Relaxed surfaces of Ta2NiAs (P21/m)

Miller indices refer to the conventional cell with roughly a = 5.2 Å, b = 3.6 Å, c = 7.1 Å, beta = 109.8°. A slab's termination, or an adsorbate's site, needn't be the most stable one. Unless it was free, the lattice is the bulk crystal's, which may come from another functional.

A (012) slab (6 As, 6 Ni and 12 Ta atoms), relaxed in r2SCAN:
24
Lattice="5.1111 0 0 -2.4048 9.7552 0 0 0 20.6517" pbc="T T F"
As 3.884 0.976 7.303
Ni 2.714 5.968 7.648
As 1.317 4.144 7.721
Ta 3.932 3.56 7.905
Ta 2.833 8.431 7.919
Ta 1.198 1.554 8.215
Ni 0.086 9.066 8.183
Ta -0.029 6.395 8.33
Ni 2.49 3.383 9.853
As 1.335 8.173 9.927
Ta 3.942 1.053 10.085
Ta 2.739 5.895 10.165
Ta -0.033 3.861 10.487
Ta -1.236 8.702 10.567
As 1.372 1.582 10.724
Ni 0.217 6.372 10.799
Ta 2.735 3.36 12.321
Ta 1.508 8.201 12.436
Ni 2.62 0.689 12.468
Ta -0.127 1.324 12.732
Ta -1.226 6.195 12.746
As 1.39 5.611 12.931
Ni -0.007 3.787 13.003
As -1.178 8.779 13.348

A (012) slab with H added as an adsorbate (6 As, 1 H, 6 Ni and 12 Ta atoms), relaxed in r2SCAN with the first 12 atoms held:
25
Lattice="5.1111 0 0 -2.4048 9.7552 0 0 0 20.6517" pbc="T T F"
As 3.884 0.976 6.053
Ni 2.714 5.968 6.398
As 1.317 4.144 6.471
Ta 3.932 3.56 6.655
Ta 2.833 8.431 6.669
Ni 0.086 9.066 6.933
Ta 1.198 1.554 6.965
Ta -0.029 6.395 7.08
Ni 2.49 3.383 8.603
As 1.335 8.173 8.677
Ta 3.942 1.053 8.835
Ta 2.739 5.895 8.915
Ta -0.027 3.882 9.24
Ta -1.245 8.707 9.317
As 1.374 1.596 9.475
Ni 0.194 6.394 9.526
Ta 2.693 3.351 11.115
Ni 2.615 0.657 11.199
Ta 1.516 8.208 11.192
Ta -0.12 1.338 11.465
Ta -1.232 6.143 11.485
As 1.367 5.619 11.594
Ni -0.018 3.779 11.869
As -1.179 8.743 12.087
H 1.126 2.705 12.423
